Relaxed structures: Pm-3m SrTiO3(100) on Fm-3m SrSe(100)

5 cells of SrTiO3(100) on 4 of SrSe(100), with [02-1] along [011]; the film is strained by +1.3% and +1.3% in the plane and −0.5% along its normal. The learned potential PET-MAD placed the film on the substrate, for up to three pairs of terminations. DFT then relaxed up to 6 Å on each side of the interface, with the rest of the substrate held and the rest of the film rigid, and the same atoms of each slab alone.

The interface (75 O, 24 Se, 49 Sr and 25 Ti atoms), relaxed in r2SCAN+rVV10:
173
Lattice="8.8405 0 0 0 8.8405 0 0 0 50.4" pbc="T T F"
Se 0.001 0.004 7.295
Se 4.421 0.004 7.295
Se 0.001 4.425 7.295
Se 4.421 4.425 7.295
Sr 2.212 2.214 7.376
Sr 6.632 2.214 7.376
Sr 2.212 6.634 7.376
Sr 6.632 6.634 7.376
Sr 0.005 0.005 10.414
Sr 4.425 0.005 10.414
Se 2.211 2.214 10.439
Se 6.631 2.214 10.439
Sr 0.005 4.425 10.414
Sr 4.425 4.425 10.414
Se 2.211 6.634 10.439
Se 6.631 6.634 10.439
Se 0 0 13.55
Se 4.42 0 13.55
Sr 2.21 2.21 13.55
Sr 6.63 2.21 13.55
Se 0 4.42 13.55
Se 4.42 4.42 13.55
Sr 2.21 6.63 13.55
Sr 6.63 6.63 13.55
Sr 0 0 16.675
Sr 4.42 0 16.675
Se 2.21 2.21 16.675
Se 6.63 2.21 16.675
Sr 0 4.42 16.675
Sr 4.42 4.42 16.675
Se 2.21 6.63 16.675
Se 6.63 6.63 16.675
Se 0.009 0.003 19.793
Se 4.442 0.018 19.795
Sr 2.197 2.234 19.803
Sr 6.685 2.232 19.783
Se 0.024 4.418 19.841
Se 4.417 4.407 19.765
Sr 2.187 6.629 19.81
Sr 6.662 6.591 19.79
Sr 4.597 0.028 22.8
Sr 4.345 4.454 22.829
Se 6.776 2.166 22.903
Se 6.575 6.49 22.854
Se 2.176 6.733 22.937
Sr 0.053 8.83 22.931
Se 2.27 2.3 22.972
Sr 8.839 4.419 23.271
O 4.033 4.114 25.395
O 8.673 8.353 25.419
O 5.783 0.527 25.538
O 1.358 4.88 25.494
Ti 7.445 1.746 25.624
O 0.335 2.33 25.612
Ti 2.421 3.296 25.598
Ti 0.786 6.845 25.728
Ti 5.937 5.246 25.776
O 7.628 5.821 25.793
O 4.95 6.788 25.796
O 3.195 1.411 25.902
O 6.636 3.31 25.856
Ti 4.121 8.632 25.97
O 2.407 7.641 26.055
Sr 1.315 0.734 27.457
O 7.531 1.358 27.543
O 2.326 3.32 27.526
Sr 8.578 4.179 27.517
Sr 6.873 7.755 27.453
Sr 4.944 2.47 27.595
O 5.719 5.023 27.617
Sr 3.266 5.902 27.639
O 0.544 6.692 27.59
O 4.374 8.579 27.722
O 3.198 1.458 29.52
Ti 7.609 1.563 29.521
O 0.543 2.347 29.483
O 6.753 3.233 29.499
Ti 2.332 3.329 29.535
O 7.61 5.887 29.524
Ti 0.598 6.881 29.533
O 2.336 7.652 29.505
O 8.527 8.524 29.513
O 4.071 4.094 29.556
O 1.441 4.997 29.562
Ti 5.896 5.133 29.557
O 4.962 6.761 29.611
Ti 4.124 8.653 29.605
O 5.869 0.613 29.67
Sr 1.447 0.611 31.474
O 7.636 1.495 31.474
Sr 4.983 2.379 31.474
O 2.331 3.263 31.474
Sr 8.52 4.147 31.474
O 5.867 5.031 31.474
Sr 3.215 5.915 31.474
O 0.563 6.799 31.474
Sr 6.751 7.683 31.474
O 4.099 8.567 31.474
O 5.867 0.611 33.415
O 3.215 1.495 33.415
Ti 7.636 1.495 33.415
O 0.563 2.379 33.415
Ti 2.331 3.263 33.415
O 6.751 3.263 33.415
O 4.099 4.147 33.415
O 1.447 5.031 33.415
Ti 5.867 5.031 33.415
O 7.636 5.915 33.415
Ti 0.563 6.799 33.415
O 4.983 6.799 33.415
O 2.331 7.683 33.415
Ti 4.099 8.567 33.415
O 8.52 8.567 33.415
Sr 1.447 0.611 35.355
O 7.636 1.495 35.355
Sr 4.983 2.379 35.355
O 2.331 3.263 35.355
Sr 8.52 4.147 35.355
O 5.867 5.031 35.355
Sr 3.215 5.915 35.355
O 0.563 6.799 35.355
Sr 6.751 7.683 35.355
O 4.099 8.567 35.355
O 5.867 0.611 37.296
O 3.215 1.495 37.296
Ti 7.636 1.495 37.296
O 0.563 2.379 37.296
Ti 2.331 3.263 37.296
O 6.751 3.263 37.296
O 4.099 4.147 37.296
O 1.447 5.031 37.296
Ti 5.867 5.031 37.296
O 7.636 5.915 37.296
Ti 0.563 6.799 37.296
O 4.983 6.799 37.296
O 2.331 7.683 37.296
Ti 4.099 8.567 37.296
O 8.52 8.567 37.296
Sr 1.457 0.613 39.168
O 7.631 1.492 39.216
Sr 4.993 2.381 39.168
O 2.326 3.26 39.216
Sr 8.529 4.149 39.168
O 5.863 5.028 39.216
Sr 3.225 5.917 39.168
O 0.558 6.796 39.216
Sr 6.761 7.685 39.168
O 4.095 8.565 39.216
O 5.865 0.609 41.169
O 3.217 1.494 41.17
Ti 7.654 1.502 41.217
O 0.56 2.377 41.169
Ti 2.35 3.271 41.217
O 6.753 3.262 41.17
O 4.096 4.145 41.169
O 1.449 5.031 41.17
Ti 5.886 5.039 41.217
O 7.633 5.913 41.169
Ti 0.582 6.807 41.217
O 4.985 6.799 41.17
O 2.328 7.681 41.169
Ti 4.118 8.575 41.217
O 8.521 8.567 41.17
Sr 1.466 0.619 42.867
Sr 5.002 2.387 42.867
Sr 8.538 4.155 42.867
Sr 3.234 5.923 42.867
Sr 6.77 7.691 42.867
O 7.626 1.49 43.1
O 2.322 3.258 43.1
O 5.858 5.026 43.1
O 0.554 6.794 43.1
O 4.09 8.562 43.1

The strained slab of Pm-3m SrTiO3(100) alone (75 O, 25 Sr and 25 Ti atoms), relaxed in r2SCAN+rVV10:
125
Lattice="8.8405 0 0 0 8.8405 0 0 0 30.72" pbc="T T F"
O 5.96 0.612 6.663
O 3.298 1.464 6.663
Ti 7.546 1.54 6.739
O 0.655 2.38 6.662
O 6.833 3.232 6.663
Ti 2.241 3.308 6.739
O 4.192 4.147 6.663
O 1.53 5 6.663
Ti 5.777 5.076 6.739
O 7.728 5.916 6.663
Ti 0.473 6.844 6.739
O 5.066 6.768 6.663
O 2.424 7.683 6.663
O 8.601 8.536 6.663
Ti 4.01 8.612 6.739
Sr 1.406 0.641 8.454
Sr 4.942 2.409 8.454
Sr 8.479 4.177 8.454
Sr 3.174 5.945 8.454
Sr 6.71 7.713 8.454
O 7.695 1.488 8.567
O 2.391 3.256 8.567
O 5.927 5.024 8.567
O 0.623 6.792 8.567
O 4.159 8.56 8.567
O 5.922 0.61 10.51
O 3.267 1.485 10.51
Ti 7.565 1.536 10.521
O 0.618 2.378 10.51
Ti 2.26 3.304 10.521
O 6.803 3.253 10.51
O 4.154 4.147 10.51
O 1.499 5.021 10.51
Ti 5.797 5.072 10.521
O 7.69 5.915 10.51
Ti 0.492 6.84 10.521
O 5.035 6.789 10.51
O 2.386 7.683 10.51
Ti 4.029 8.608 10.521
O 8.571 8.557 10.51
Sr 1.465 0.619 12.437
O 7.653 1.503 12.437
Sr 5.001 2.387 12.437
O 2.349 3.271 12.437
Sr 8.537 4.155 12.437
O 5.885 5.039 12.437
Sr 3.233 5.924 12.437
O 0.581 6.808 12.437
Sr 6.769 7.692 12.437
O 4.117 8.576 12.437
O 5.885 0.619 14.378
O 3.233 1.503 14.378
Ti 7.653 1.503 14.378
O 0.581 2.387 14.378
Ti 2.349 3.271 14.378
O 6.769 3.271 14.378
O 4.117 4.155 14.378
O 1.465 5.039 14.378
Ti 5.885 5.039 14.378
O 7.653 5.924 14.378
Ti 0.581 6.808 14.378
O 5.001 6.808 14.378
O 2.349 7.692 14.378
Ti 4.117 8.576 14.378
O 8.537 8.576 14.378
Sr 1.465 0.619 16.318
O 7.653 1.503 16.318
Sr 5.001 2.387 16.318
O 2.349 3.271 16.318
Sr 8.537 4.155 16.318
O 5.885 5.039 16.318
Sr 3.233 5.924 16.318
O 0.581 6.808 16.318
Sr 6.769 7.692 16.318
O 4.117 8.576 16.318
O 5.885 0.619 18.259
O 3.233 1.503 18.259
Ti 7.653 1.503 18.259
O 0.581 2.387 18.259
Ti 2.349 3.271 18.259
O 6.769 3.271 18.259
O 4.117 4.155 18.259
O 1.465 5.039 18.259
Ti 5.885 5.039 18.259
O 7.653 5.924 18.259
Ti 0.581 6.808 18.259
O 5.001 6.808 18.259
O 2.349 7.692 18.259
Ti 4.117 8.576 18.259
O 8.537 8.576 18.259
Sr 1.474 0.622 20.131
Sr 5.011 2.39 20.131
Sr 8.547 4.158 20.131
Sr 3.242 5.926 20.131
Sr 6.779 7.694 20.131
O 7.648 1.501 20.179
O 2.344 3.269 20.179
O 5.88 5.037 20.179
O 0.576 6.805 20.179
O 4.112 8.573 20.179
O 5.882 0.617 22.132
O 3.235 1.503 22.133
O 0.578 2.385 22.132
O 6.771 3.271 22.133
O 4.114 4.153 22.132
O 1.467 5.039 22.133
O 7.65 5.921 22.132
O 5.003 6.807 22.133
O 2.346 7.69 22.132
O 8.539 8.575 22.133
Ti 7.672 1.511 22.18
Ti 2.368 3.279 22.18
Ti 5.904 5.047 22.18
Ti 0.6 6.816 22.18
Ti 4.136 8.584 22.18
Sr 1.484 0.628 23.831
Sr 5.02 2.396 23.831
Sr 8.556 4.164 23.831
Sr 3.252 5.932 23.831
Sr 6.788 7.7 23.831
O 7.644 1.498 24.063
O 2.34 3.266 24.063
O 5.876 5.034 24.063
O 0.571 6.802 24.063
O 4.108 8.571 24.063

The interface (75 O, 24 Se, 49 Sr and 25 Ti atoms), relaxed in r2SCAN+rVV10:
173
Lattice="8.8405 0 0 0 8.8405 0 0 0 50.4" pbc="T T F"
Se 0.001 0.004 7.255
Se 4.421 0.004 7.255
Sr 2.212 2.214 7.337
Sr 6.632 2.214 7.337
Se 0.001 4.425 7.255
Se 4.421 4.425 7.255
Sr 2.212 6.634 7.337
Sr 6.632 6.634 7.337
Sr 0.005 0.005 10.374
Sr 4.425 0.005 10.374
Se 2.211 2.214 10.399
Se 6.631 2.214 10.399
Sr 0.005 4.425 10.374
Sr 4.425 4.425 10.374
Se 2.211 6.634 10.399
Se 6.631 6.634 10.399
Se 0 0 13.51
Se 4.42 0 13.51
Sr 2.21 2.21 13.51
Sr 6.63 2.21 13.51
Se 0 4.42 13.51
Se 4.42 4.42 13.51
Sr 2.21 6.63 13.51
Sr 6.63 6.63 13.51
Sr 0 0 16.636
Sr 4.42 0 16.636
Se 2.21 2.21 16.636
Se 6.63 2.21 16.636
Sr 0 4.42 16.636
Sr 4.42 4.42 16.636
Se 2.21 6.63 16.636
Se 6.63 6.63 16.636
Sr 2.242 2.2 19.728
Se 8.834 4.414 19.713
Se 0.012 8.831 19.718
Se 4.418 0.004 19.783
Sr 6.599 2.204 19.758
Se 4.418 4.41 19.787
Sr 2.252 6.615 19.775
Sr 6.59 6.638 19.775
Sr 8.763 4.352 22.692
Sr 0.132 8.772 22.71
Se 2.188 2.155 22.812
Se 6.651 2.253 22.884
Se 2.193 6.544 22.922
Se 6.631 6.711 22.878
Sr 4.252 4.388 23.043
Sr 4.556 0.12 23.053
O 4.979 0.499 25.622
O 3.66 4.287 25.631
O 8.736 2.687 25.776
O 1.356 7.985 25.777
Sr 2.419 1.624 25.912
O 7.028 5.867 25.865
Sr 6.142 3.349 25.95
Sr 0.724 5.209 26.021
Sr 4.303 6.825 25.971
Sr 7.687 8.549 26
Ti 5.09 0.682 27.609
O 6.902 1.563 27.562
O 4.276 2.459 27.603
Ti 8.679 2.476 27.631
O 1.67 3.403 27.636
Ti 3.414 4.229 27.612
O 2.51 6.036 27.56
Ti 1.581 7.82 27.624
O 0.713 0.767 27.748
Ti 6.917 5.963 27.704
O 6.005 7.766 27.668
O 3.347 8.671 27.682
O 7.804 4.23 27.836
O 5.16 5.127 27.757
O 8.681 6.907 27.765
O 5.143 0.722 29.581
O 8.69 2.479 29.636
O 3.383 4.247 29.589
O 1.626 7.784 29.628
Sr 2.474 1.595 29.667
Sr 6.036 3.356 29.679
Sr 0.729 5.133 29.683
O 6.905 6.048 29.668
Sr 4.254 6.899 29.67
Sr 7.8 8.664 29.677
O 0.727 0.715 31.55
Ti 5.147 0.715 31.55
O 6.915 1.599 31.55
O 4.263 2.483 31.55
Ti 8.683 2.483 31.55
O 1.611 3.367 31.55
Ti 3.379 4.251 31.55
O 7.799 4.251 31.55
O 5.147 5.135 31.55
O 2.495 6.019 31.55
Ti 6.915 6.019 31.55
O 8.683 6.904 31.55
Ti 1.611 7.788 31.55
O 6.031 7.788 31.55
O 3.379 8.672 31.55
O 5.147 0.715 33.49
Sr 2.495 1.599 33.49
O 8.683 2.483 33.49
Sr 6.031 3.367 33.49
O 3.379 4.251 33.49
Sr 0.727 5.135 33.49
O 6.915 6.019 33.49
Sr 4.263 6.904 33.49
O 1.611 7.788 33.49
Sr 7.799 8.672 33.49
O 0.727 0.715 35.431
Ti 5.147 0.715 35.431
O 6.915 1.599 35.431
O 4.263 2.483 35.431
Ti 8.683 2.483 35.431
O 1.611 3.367 35.431
Ti 3.379 4.251 35.431
O 7.799 4.251 35.431
O 5.147 5.135 35.431
O 2.495 6.019 35.431
Ti 6.915 6.019 35.431
O 8.683 6.904 35.431
Ti 1.611 7.788 35.431
O 6.031 7.788 35.431
O 3.379 8.672 35.431
O 5.147 0.715 37.371
Sr 2.495 1.599 37.371
O 8.683 2.483 37.371
Sr 6.031 3.367 37.371
O 3.379 4.251 37.371
Sr 0.727 5.135 37.371
O 6.915 6.019 37.371
Sr 4.263 6.904 37.371
O 1.611 7.788 37.371
Sr 7.799 8.672 37.371
O 0.763 0.695 39.297
Ti 5.056 0.747 39.281
O 6.956 1.589 39.297
O 4.299 2.463 39.297
Ti 8.593 2.515 39.281
O 1.651 3.357 39.297
O 7.835 4.231 39.297
Ti 3.288 4.283 39.281
O 5.188 5.125 39.297
O 2.531 5.999 39.297
Ti 6.824 6.051 39.281
O 8.724 6.893 39.297
Ti 1.52 7.819 39.281
O 6.067 7.767 39.297
O 3.419 8.661 39.297
O 5.187 0.699 41.236
O 8.723 2.467 41.236
O 3.419 4.235 41.236
O 6.955 6.003 41.236
O 1.651 7.771 41.236
Sr 2.435 1.624 41.345
Sr 5.971 3.392 41.345
Sr 0.667 5.16 41.345
Sr 4.203 6.928 41.345
Sr 7.739 8.696 41.345
O 0.789 0.675 43.149
Ti 5.042 0.754 43.064
O 4.325 2.444 43.149
Ti 8.578 2.522 43.064
O 7.861 4.212 43.149
Ti 3.274 4.29 43.064
O 2.557 5.98 43.149
Ti 6.81 6.058 43.064
O 6.093 7.748 43.149
Ti 1.506 7.826 43.064
O 6.987 1.591 43.15
O 1.683 3.359 43.15
O 5.219 5.127 43.15
O 8.756 6.896 43.15
O 3.451 8.664 43.15

The strained slab of Pm-3m SrTiO3(100) alone (75 O, 25 Sr and 25 Ti atoms), relaxed in r2SCAN+rVV10:
125
Lattice="8.8405 0 0 0 8.8405 0 0 0 30.72" pbc="T T F"
O 5.146 0.714 6.654
O 8.681 2.48 6.655
O 3.378 4.248 6.655
O 6.916 6.014 6.654
O 1.609 7.784 6.654
Sr 2.491 1.606 6.887
Sr 6.029 3.376 6.887
Sr 0.723 5.144 6.888
Sr 4.256 6.91 6.888
Sr 7.797 8.681 6.887
Ti 5.144 0.722 8.541
Ti 8.679 2.49 8.542
Ti 3.375 4.256 8.542
Ti 6.911 6.027 8.541
Ti 1.607 7.794 8.543
O 0.725 0.716 8.589
O 6.912 1.601 8.59
O 4.261 2.484 8.591
O 1.609 3.369 8.589
O 7.798 4.251 8.591
O 5.145 5.138 8.589
O 2.493 6.02 8.589
O 8.68 6.906 8.59
O 6.029 7.788 8.588
O 3.376 8.674 8.588
O 5.145 0.713 10.536
O 8.682 2.482 10.536
O 3.377 4.251 10.536
O 6.914 6.019 10.536
O 1.61 7.787 10.536
Sr 2.495 1.603 10.589
Sr 6.032 3.371 10.59
Sr 0.727 5.137 10.59
Sr 4.261 6.907 10.591
Sr 7.799 8.673 10.59
O 0.726 0.715 12.461
Ti 5.146 0.715 12.461
O 6.915 1.599 12.461
O 4.262 2.483 12.461
Ti 8.683 2.483 12.461
O 1.61 3.367 12.461
Ti 3.378 4.251 12.461
O 7.799 4.251 12.461
O 5.146 5.135 12.461
O 2.494 6.019 12.461
Ti 6.915 6.019 12.461
O 8.683 6.903 12.461
Ti 1.61 7.787 12.461
O 6.03 7.787 12.461
O 3.378 8.671 12.461
O 5.146 0.715 14.402
Sr 2.494 1.599 14.402
O 8.683 2.483 14.402
Sr 6.03 3.367 14.402
O 3.378 4.251 14.402
Sr 0.726 5.135 14.402
O 6.915 6.019 14.402
Sr 4.262 6.903 14.402
O 1.61 7.787 14.402
Sr 7.799 8.671 14.402
O 0.726 0.715 16.342
Ti 5.146 0.715 16.342
O 6.915 1.599 16.342
O 4.262 2.483 16.342
Ti 8.683 2.483 16.342
O 1.61 3.367 16.342
Ti 3.378 4.251 16.342
O 7.799 4.251 16.342
O 5.146 5.135 16.342
O 2.494 6.019 16.342
Ti 6.915 6.019 16.342
O 8.683 6.903 16.342
Ti 1.61 7.787 16.342
O 6.03 7.787 16.342
O 3.378 8.671 16.342
O 5.146 0.715 18.283
Sr 2.494 1.599 18.283
O 8.683 2.483 18.283
Sr 6.03 3.367 18.283
O 3.378 4.251 18.283
Sr 0.726 5.135 18.283
O 6.915 6.019 18.283
Sr 4.262 6.903 18.283
O 1.61 7.787 18.283
Sr 7.799 8.671 18.283
O 0.762 0.694 20.209
Ti 5.056 0.747 20.193
O 6.955 1.589 20.209
O 4.299 2.462 20.209
Ti 8.592 2.515 20.193
O 1.651 3.357 20.209
O 7.835 4.231 20.209
Ti 3.288 4.283 20.193
O 5.187 5.125 20.209
O 2.53 5.999 20.209
Ti 6.824 6.051 20.193
O 8.723 6.893 20.209
Ti 1.52 7.819 20.193
O 6.067 7.767 20.209
O 3.419 8.661 20.209
O 5.187 0.699 22.148
O 8.723 2.467 22.148
O 3.419 4.235 22.148
O 6.955 6.003 22.148
O 1.651 7.771 22.148
Sr 2.435 1.623 22.257
Sr 5.971 3.391 22.257
Sr 0.666 5.16 22.257
Sr 4.203 6.928 22.257
Sr 7.739 8.696 22.257
Ti 5.042 0.754 23.976
Ti 8.578 2.522 23.976
Ti 3.274 4.29 23.976
Ti 6.81 6.058 23.976
Ti 1.506 7.826 23.976
O 0.788 0.675 24.061
O 6.987 1.591 24.062
O 4.324 2.443 24.061
O 1.683 3.359 24.062
O 7.861 4.212 24.061
O 5.219 5.127 24.062
O 2.556 5.98 24.061
O 8.755 6.895 24.062
O 6.093 7.748 24.061
O 3.451 8.663 24.062
